Relaxed structures from a DFT study of CH3C(C)O adsorbed on Si-terminated MnP-type RhSi(011) (axes b < a < c)

They can include metastable forms and reference structures, such as a clean host or a free molecule. Learned potentials proposed many of the starting structures, and made any amorphous part.

A slab (C3H3ORh48Si48), relaxed in rev-vdW-DF2 with the first 48 atoms held:
103
Lattice="13.2151 0 0 -5.5688 11.9845 0 0 0 25" pbc="T T F"
Si 12.645 1.027 6
Si 5.431 1.414 6
Si 7.949 4.023 6
Si 0.735 4.41 6
Si 3.253 7.019 6
Si 9.255 7.406 6
Si -1.443 10.016 6
Si 4.559 10.403 6
Rh 10.353 0.718 6.726
Rh 1.421 2.201 6.726
Rh 5.657 3.714 6.726
Rh 9.94 5.197 6.726
Rh 0.961 6.71 6.726
Rh 5.244 8.194 6.726
Rh -3.735 9.707 6.726
Rh 0.548 11.19 6.726
Rh 3.475 0.243 6.992
Rh 7.711 1.756 6.992
Rh -1.221 3.239 6.992
Rh 3.015 4.752 6.992
Rh 7.298 6.235 6.992
Rh -1.681 7.748 6.992
Rh 2.602 9.231 6.992
Rh 6.838 10.744 6.992
Si 3.701 2.543 7.718
Si 9.702 2.93 7.718
Si -0.995 5.539 7.718
Si 5.006 5.926 7.718
Si 7.524 8.535 7.718
Si 0.31 8.922 7.718
Si 2.828 11.531 7.718
Si -4.386 11.918 7.718
Si 0.161 2.173 8.795
Si 6.162 2.559 8.795
Si 8.68 5.169 8.795
Si 1.466 5.556 8.795
Si 3.984 8.165 8.795
Si -3.23 8.552 8.795
Si -0.712 11.161 8.795
Si 5.289 11.548 8.795
Rh 6.848 0.35 9.521
Rh 11.084 1.863 9.521
Rh 2.152 3.346 9.521
Rh 6.388 4.859 9.521
Rh -2.544 6.343 9.521
Rh 1.692 7.856 9.521
Rh 5.975 9.339 9.521
Rh -3.004 10.852 9.521
Rh 4.228 1.396 9.716
Rh 8.441 2.919 9.734
Rh -0.473 4.392 9.728
Rh 3.754 5.925 9.745
Rh 8.053 7.389 9.722
Rh -0.954 8.915 9.736
Rh 3.355 10.382 9.732
Rh 7.564 11.906 9.749
Si 1.943 1.081 10.449
Si 9.127 0.703 10.479
Si 4.432 3.701 10.482
Si 10.45 4.081 10.472
Si -0.28 6.704 10.486
Si 5.768 7.077 10.471
Si 8.259 9.698 10.487
Si 1.058 10.07 10.477
Si 5.623 0.457 11.654
Si 11.703 0.765 11.654
Si 0.924 3.476 11.665
Si 7.001 3.768 11.658
Si 9.428 6.468 11.668
Si 2.283 6.772 11.652
Si 4.791 9.423 11.681
Si -2.442 9.789 11.709
Rh 3.325 0.182 12.214
Rh -1.382 3.156 12.242
Rh 7.119 6.131 12.236
Rh 2.451 9.146 12.249
Rh 7.718 1.566 12.263
Rh 3.016 4.568 12.261
Rh -1.694 7.58 12.275
Rh 6.879 10.55 12.281
Rh 0.709 1.169 12.435
Rh 5.017 2.626 12.499
Rh 9.235 4.154 12.487
Rh 0.308 5.639 12.509
Rh 4.506 7.126 12.471
Rh 8.783 8.62 12.49
Rh -0.167 10.15 12.486
Rh 4.151 11.606 12.495
Si 9.943 1.938 13.032
Si 2.705 2.324 13.039
Si -1.995 5.337 13.034
Si 0.54 7.949 13.043
Si 1.84 11.315 13.031
Si 5.247 4.917 13.068
Si -4.1 11.037 13.215
Si 6.431 8.136 13.28
C 7.272 9.465 14.096
O -4.173 10.783 14.934
C 8.14 9.794 15.123
C 8.14 9.193 16.483
H 7.419 8.371 16.553
H -4.065 8.832 16.735
H 7.882 9.968 17.224

A slab (C3H3ORh48Si48), relaxed in rev-vdW-DF2 with the first 48 atoms held:
103
Lattice="13.2151 0 0 -5.5688 11.9845 0 0 0 25" pbc="T T F"
Si 12.645 1.027 6
Si 5.431 1.414 6
Si 7.949 4.023 6
Si 0.735 4.41 6
Si 3.253 7.019 6
Si 9.255 7.406 6
Si -1.443 10.016 6
Si 4.559 10.403 6
Rh 10.353 0.718 6.726
Rh 1.421 2.201 6.726
Rh 5.657 3.714 6.726
Rh 9.94 5.197 6.726
Rh 0.961 6.71 6.726
Rh 5.244 8.194 6.726
Rh -3.735 9.707 6.726
Rh 0.548 11.19 6.726
Rh 3.475 0.243 6.992
Rh 7.711 1.756 6.992
Rh -1.221 3.239 6.992
Rh 3.015 4.752 6.992
Rh 7.298 6.235 6.992
Rh -1.681 7.748 6.992
Rh 2.602 9.231 6.992
Rh 6.838 10.744 6.992
Si 3.701 2.543 7.718
Si 9.702 2.93 7.718
Si -0.995 5.539 7.718
Si 5.006 5.926 7.718
Si 7.524 8.535 7.718
Si 0.31 8.922 7.718
Si 2.828 11.531 7.718
Si -4.386 11.918 7.718
Si 0.161 2.173 8.795
Si 6.162 2.559 8.795
Si 8.68 5.169 8.795
Si 1.466 5.556 8.795
Si 3.984 8.165 8.795
Si -3.23 8.552 8.795
Si -0.712 11.161 8.795
Si 5.289 11.548 8.795
Rh 6.848 0.35 9.521
Rh 11.084 1.863 9.521
Rh 2.152 3.346 9.521
Rh 6.388 4.859 9.521
Rh -2.544 6.343 9.521
Rh 1.692 7.856 9.521
Rh 5.975 9.339 9.521
Rh -3.004 10.852 9.521
Rh 4.223 1.391 9.749
Rh 8.442 2.92 9.728
Rh -0.469 4.389 9.736
Rh 3.744 5.921 9.716
Rh 8.051 7.399 9.745
Rh -0.954 8.916 9.732
Rh 3.35 10.383 9.734
Rh 7.568 11.915 9.723
Si 4.421 3.716 10.449
Si 9.126 0.71 10.472
Si 1.929 1.09 10.487
Si 10.457 4.069 10.486
Si -0.27 6.701 10.477
Si 5.748 7.077 10.482
Si 8.246 9.711 10.471
Si 1.05 10.071 10.48
Si 5.59 0.45 11.655
Si 11.72 0.789 11.668
Si 0.95 3.408 11.709
Si 7.022 3.801 11.665
Si 9.439 6.423 11.652
Si 2.304 6.79 11.653
Si 4.726 9.435 11.658
Si -2.429 9.815 11.682
Rh 7.704 1.575 12.242
Rh 3.023 4.591 12.213
Rh -1.694 7.575 12.249
Rh 6.818 10.537 12.236
Rh 3.281 0.199 12.285
Rh -1.368 3.156 12.275
Rh 7.131 6.159 12.261
Rh 2.427 9.158 12.263
Rh 5.021 2.634 12.435
Rh 0.728 1.109 12.487
Rh 9.243 4.154 12.509
Rh 0.32 5.624 12.486
Rh 4.526 7.155 12.499
Rh 8.823 8.588 12.471
Rh -0.179 10.154 12.495
Rh 4.135 11.624 12.487
Si 9.94 1.938 13.034
Si 5.228 4.931 13.039
Si -1.974 5.338 13.042
Si 0.53 7.935 13.031
Si 1.827 11.333 13.033
Si 6.507 8.328 13.068
Si 2.781 2.433 13.214
Si -4.288 10.759 13.279
C 2.127 0.1 14.096
O 2.568 2.265 14.93
C 2.037 1.034 15.114
C 1.451 0.796 16.46
H -4.561 11.781 16.529
H 0.69 1.561 16.679
H 2.24 0.898 17.224

A slab (C3H3ORh48Si48), relaxed in rev-vdW-DF2 with the first 48 atoms held:
103
Lattice="13.2151 0 0 -5.5688 11.9845 0 0 0 25" pbc="T T F"
Si 12.645 1.027 6
Si 5.431 1.414 6
Si 7.949 4.023 6
Si 0.735 4.41 6
Si 3.253 7.019 6
Si 9.255 7.406 6
Si -1.443 10.016 6
Si 4.559 10.403 6
Rh 10.353 0.718 6.726
Rh 1.421 2.201 6.726
Rh 5.657 3.714 6.726
Rh 9.94 5.197 6.726
Rh 0.961 6.71 6.726
Rh 5.244 8.194 6.726
Rh -3.735 9.707 6.726
Rh 0.548 11.19 6.726
Rh 3.475 0.243 6.992
Rh 7.711 1.756 6.992
Rh -1.221 3.239 6.992
Rh 3.015 4.752 6.992
Rh 7.298 6.235 6.992
Rh -1.681 7.748 6.992
Rh 2.602 9.231 6.992
Rh 6.838 10.744 6.992
Si 3.701 2.543 7.718
Si 9.702 2.93 7.718
Si -0.995 5.539 7.718
Si 5.006 5.926 7.718
Si 7.524 8.535 7.718
Si 0.31 8.922 7.718
Si 2.828 11.531 7.718
Si -4.386 11.918 7.718
Si 0.161 2.173 8.795
Si 6.162 2.559 8.795
Si 8.68 5.169 8.795
Si 1.466 5.556 8.795
Si 3.984 8.165 8.795
Si -3.23 8.552 8.795
Si -0.712 11.161 8.795
Si 5.289 11.548 8.795
Rh 6.848 0.35 9.521
Rh 11.084 1.863 9.521
Rh 2.152 3.346 9.521
Rh 6.388 4.859 9.521
Rh -2.544 6.343 9.521
Rh 1.692 7.856 9.521
Rh 5.975 9.339 9.521
Rh -3.004 10.852 9.521
Rh 4.221 1.395 9.735
Rh -0.468 4.389 9.74
Rh 3.747 5.916 9.728
Rh 8.052 7.389 9.731
Rh -0.948 8.917 9.736
Rh 3.352 10.386 9.728
Rh 7.566 11.917 9.731
Rh 8.454 2.944 9.752
Si 9.126 0.719 10.472
Si 1.925 1.083 10.483
Si 4.424 3.705 10.477
Si 10.483 4.077 10.505
Si -0.284 6.713 10.468
Si 5.758 7.071 10.479
Si 8.249 9.7 10.477
Si 1.059 10.076 10.485
Si 5.604 0.455 11.666
Si 11.663 0.855 11.71
Si 0.899 3.454 11.655
Si 6.996 3.766 11.663
Si 9.479 6.415 11.684
Si 2.334 6.808 11.662
Si 4.748 9.434 11.655
Si -2.383 9.798 11.66
Rh 7.69 1.546 12.24
Rh 7.156 6.146 12.247
Rh 6.832 10.578 12.248
Rh 3.305 0.174 12.268
Rh -1.384 3.221 12.323
Rh 3.006 4.583 12.251
Rh -1.682 7.602 12.271
Rh 2.447 9.163 12.263
Rh 0.701 1.169 12.503
Rh 5.001 2.64 12.499
Rh 9.226 4.079 12.48
Rh 0.332 5.644 12.456
Rh 4.556 7.156 12.508
Rh 8.845 8.625 12.488
Rh -0.158 10.157 12.504
Rh 4.133 11.603 12.454
Si 2.695 2.352 13.04
Si 5.242 4.943 13.037
Si 0.558 7.944 13.049
Si 6.553 8.335 13.029
Si -4.164 10.937 13.034
Si 1.834 11.335 13.063
Si 9.834 1.853 13.247
Si -1.91 5.5 13.251
C 10.577 4.135 14.129
O 10.153 1.972 14.958
C 10.682 3.198 15.141
C 11.317 3.427 16.466
H -1.494 4.442 16.544
H -1.094 2.69 16.619
H 10.574 3.262 17.263

A slab (C3H3ORh48Si48), relaxed in rev-vdW-DF2 with the first 48 atoms held:
103
Lattice="13.2151 0 0 -5.5688 11.9845 0 0 0 25" pbc="T T F"
Si 12.645 1.027 6
Si 5.431 1.414 6
Si 7.949 4.023 6
Si 0.735 4.41 6
Si 3.253 7.019 6
Si 9.255 7.406 6
Si -1.443 10.016 6
Si 4.559 10.403 6
Rh 10.353 0.718 6.726
Rh 1.421 2.201 6.726
Rh 5.657 3.714 6.726
Rh 9.94 5.197 6.726
Rh 0.961 6.71 6.726
Rh 5.244 8.194 6.726
Rh -3.735 9.707 6.726
Rh 0.548 11.19 6.726
Rh 3.475 0.243 6.992
Rh 7.711 1.756 6.992
Rh -1.221 3.239 6.992
Rh 3.015 4.752 6.992
Rh 7.298 6.235 6.992
Rh -1.681 7.748 6.992
Rh 2.602 9.231 6.992
Rh 6.838 10.744 6.992
Si 3.701 2.543 7.718
Si 9.702 2.93 7.718
Si -0.995 5.539 7.718
Si 5.006 5.926 7.718
Si 7.524 8.535 7.718
Si 0.31 8.922 7.718
Si 2.828 11.531 7.718
Si -4.386 11.918 7.718
Si 0.161 2.173 8.795
Si 6.162 2.559 8.795
Si 8.68 5.169 8.795
Si 1.466 5.556 8.795
Si 3.984 8.165 8.795
Si -3.23 8.552 8.795
Si -0.712 11.161 8.795
Si 5.289 11.548 8.795
Rh 6.848 0.35 9.521
Rh 11.084 1.863 9.521
Rh 2.152 3.346 9.521
Rh 6.388 4.859 9.521
Rh -2.544 6.343 9.521
Rh 1.692 7.856 9.521
Rh 5.975 9.339 9.521
Rh -3.004 10.852 9.521
Rh 4.228 1.393 9.739
Rh 8.443 2.92 9.728
Rh -0.468 4.393 9.731
Rh 3.748 5.921 9.736
Rh 8.048 7.389 9.728
Rh -0.953 8.921 9.731
Rh 3.348 10.384 9.735
Rh 7.581 11.932 9.752
Si 9.12 0.709 10.477
Si 1.965 1.081 10.504
Si 4.412 3.716 10.469
Si 10.454 4.075 10.479
Si -0.27 6.704 10.477
Si 5.755 7.08 10.485
Si 8.254 9.708 10.472
Si 1.052 10.072 10.483
Si 5.592 0.457 11.656
Si 11.692 0.769 11.663
Si 0.959 3.419 11.683
Si 7.028 3.81 11.662
Si 9.444 6.438 11.655
Si 2.313 6.801 11.66
Si 4.733 9.443 11.666
Si -2.425 9.841 11.71
Rh 7.701 1.587 12.25
Rh -1.365 3.15 12.246
Rh -1.687 7.581 12.248
Rh 6.819 10.534 12.24
Rh 3.307 0.223 12.322
Rh 3.014 4.605 12.272
Rh 7.142 6.166 12.262
Rh 2.432 9.162 12.268
Rh 0.706 1.085 12.476
Rh 5.026 2.647 12.457
Rh 9.251 4.16 12.507
Rh 0.326 5.629 12.488
Rh 4.538 7.161 12.504
Rh 8.829 8.607 12.455
Rh -0.172 10.157 12.503
Rh 4.128 11.628 12.498
Si 9.937 1.947 13.037
Si 5.253 4.947 13.049
Si -1.967 5.338 13.029
Si 0.533 7.94 13.034
Si 1.822 11.34 13.039
Si 6.53 8.339 13.062
Si -4.249 10.843 13.246
Si 2.783 2.502 13.255
C 2.057 1.137 14.132
O -3.958 10.965 14.964
C 2.106 0.219 15.163
C 2.643 0.477 16.524
H 3.033 1.496 16.612
H -2.13 11.733 16.749
H 1.847 0.321 17.27

A slab (C3H3ORh48Si48), relaxed in rev-vdW-DF2 with the first 48 atoms held:
103
Lattice="13.2151 0 0 -5.5688 11.9845 0 0 0 25" pbc="T T F"
Si 12.645 1.027 6
Si 5.431 1.414 6
Si 7.949 4.023 6
Si 0.735 4.41 6
Si 3.253 7.019 6
Si 9.255 7.406 6
Si -1.443 10.016 6
Si 4.559 10.403 6
Rh 10.353 0.718 6.726
Rh 1.421 2.201 6.726
Rh 5.657 3.714 6.726
Rh 9.94 5.197 6.726
Rh 0.961 6.71 6.726
Rh 5.244 8.194 6.726
Rh -3.735 9.707 6.726
Rh 0.548 11.19 6.726
Rh 3.475 0.243 6.992
Rh 7.711 1.756 6.992
Rh -1.221 3.239 6.992
Rh 3.015 4.752 6.992
Rh 7.298 6.235 6.992
Rh -1.681 7.748 6.992
Rh 2.602 9.231 6.992
Rh 6.838 10.744 6.992
Si 3.701 2.543 7.718
Si 9.702 2.93 7.718
Si -0.995 5.539 7.718
Si 5.006 5.926 7.718
Si 7.524 8.535 7.718
Si 0.31 8.922 7.718
Si 2.828 11.531 7.718
Si -4.386 11.918 7.718
Si 0.161 2.173 8.795
Si 6.162 2.559 8.795
Si 8.68 5.169 8.795
Si 1.466 5.556 8.795
Si 3.984 8.165 8.795
Si -3.23 8.552 8.795
Si -0.712 11.161 8.795
Si 5.289 11.548 8.795
Rh 6.848 0.35 9.521
Rh 11.084 1.863 9.521
Rh 2.152 3.346 9.521
Rh 6.388 4.859 9.521
Rh -2.544 6.343 9.521
Rh 1.692 7.856 9.521
Rh 5.975 9.339 9.521
Rh -3.004 10.852 9.521
Rh 4.225 1.397 9.728
Rh 8.439 2.929 9.731
Rh -0.475 4.391 9.735
Rh 8.052 7.385 9.739
Rh -0.949 8.912 9.728
Rh 3.356 10.385 9.731
Rh 7.571 11.913 9.736
Rh 3.758 5.94 9.752
Si 9.122 0.712 10.477
Si 1.931 1.087 10.485
Si 4.43 3.715 10.473
Si 10.444 4.079 10.483
Si -0.272 6.701 10.477
Si 5.788 7.074 10.504
Si 8.235 9.709 10.469
Si 1.062 10.068 10.479
Si 5.621 0.446 11.655
Si 11.705 0.809 11.66
Si 0.909 3.451 11.666
Si 6.967 3.849 11.71
Si 9.416 6.45 11.656
Si 2.3 6.762 11.663
Si 4.783 9.411 11.683
Si -2.364 9.803 11.662
Rh 7.705 1.589 12.248
Rh 2.996 4.542 12.24
Rh -1.691 7.579 12.25
Rh 2.458 9.142 12.246
Rh 3.319 0.174 12.262
Rh -1.391 3.17 12.268
Rh 7.131 6.215 12.322
Rh 6.837 10.598 12.272
Rh 0.715 1.169 12.504
Rh 5.006 2.615 12.455
Rh 9.22 4.165 12.503
Rh 0.305 5.636 12.498
Rh 4.529 7.077 12.476
Rh 8.849 8.639 12.457
Rh -0.141 10.152 12.507
Rh 4.149 11.621 12.488
Si 9.924 1.948 13.034
Si -2.001 5.348 13.039
Si 0.545 7.939 13.037
Si -4.139 10.94 13.049
Si 1.857 11.33 13.029
Si 2.707 2.346 13.063
Si 5.143 4.851 13.246
Si 6.607 8.494 13.254
C 5.878 7.13 14.131
O 5.436 4.973 14.964
C 5.934 6.21 15.161
C 6.48 6.467 16.519
H 6.875 7.484 16.603
H 7.274 5.736 16.741
H 5.687 6.315 17.269
